Relaxed structures from a DFT study of a free-standing (111) film of 3 cation layers cut from polar orthorhombic (Pca21) Hf0.5Zr0.5O2; polar axis c, Hf and Zr in alternate planes, in-plane lattice relaxed, with areas as cut, bare

They can include metastable forms, forms that only their symmetry keeps from distorting, and reference structures, such as a clean host or a free molecule. Many lattices were held, and may come from another functional. Learned potentials proposed many of the starting structures, and made any amorphous part.

A film (6 Hf, 24 O and 6 Zr atoms), relaxed in r2SCAN+rVV10 with the lattice free:
36
Lattice="6.9787 -0.0126 0 3.4493 6.1986 0 0 0 22.2" pbc="T T F"
O 4.531 6.142 7.003
O 8.449 5.596 7.155
O 3.454 2.454 7.288
O 6.733 2.484 7.617
Zr 3.381 4.749 7.906
Hf 5.043 1.308 8.08
Zr 1.709 1.546 8.053
Hf 7.039 4.466 8.296
O 3.274 0.259 8.779
O 8.772 3.598 8.877
O 5.052 4.252 8.9
O 6.416 0.118 9.204
O 4.634 1.929 9.988
O 1.531 1.426 10.14
O 7.033 4.487 10.405
Zr 3.399 0.444 10.955
O 3.27 4.405 11.016
Zr 5.194 3.582 11.066
Hf 8.589 3.27 11.169
Hf 6.989 0.273 11.256
O 6.756 2.268 11.776
O 5.272 5.64 11.854
O 5.063 0.049 11.968
O 2.935 2.041 12.203
O 4.959 3.441 13.126
O 8.176 3.897 13.074
O 7.041 0.28 13.45
O 3.271 0.17 13.996
Hf 5.062 5.189 14.119
Zr 8.677 5.646 14.069
Hf 3.37 2.281 14.213
Zr 6.873 2.49 14.156
O 5.167 1.466 14.877
O 3.252 4.369 14.887
O 1.585 1.945 15.02
O 6.392 4.104 15.197
